Relaxed surfaces of Ti2AlN (P63/mmc)

Miller indices refer to the conventional cell with roughly a = 3.0 Å, c = 13.6 Å. A slab's termination, or an adsorbate's site, needn't be the most stable one. Unless it was free, the lattice is the bulk crystal's, which may come from another functional.

A (0001) slab with N added as an adsorbate (Al6N7Ti12), relaxed in r2SCAN with the first 15 atoms held:
25
Lattice="0 5.1552 0 -4.4645 2.5776 0 0 0 26.0819" pbc="T T F"
Al -1.488 0.859 6.101
Al -2.976 3.437 6.101
Al 0 3.437 6.101
Ti -2.976 1.718 8.325
Ti 0 1.718 8.325
Ti -1.488 4.296 8.325
N 0 0 9.505
N -1.488 2.578 9.505
N -2.976 5.155 9.505
Ti -1.488 0.859 10.671
Ti -2.976 3.437 10.671
Ti 0 3.437 10.671
Al -2.976 1.718 12.911
Al 0 1.718 12.911
Al -1.488 4.296 12.911
Ti -1.48 0.855 15.112
Ti -2.968 3.432 15.166
Ti -4.457 6.01 15.166
N -0.001 0 16.324
N -1.48 2.562 16.323
N -2.959 5.155 16.323
Ti -2.871 1.658 17.526
Ti -0.088 1.658 17.527
Ti -1.48 4.403 17.527
N -1.48 0.854 18.586
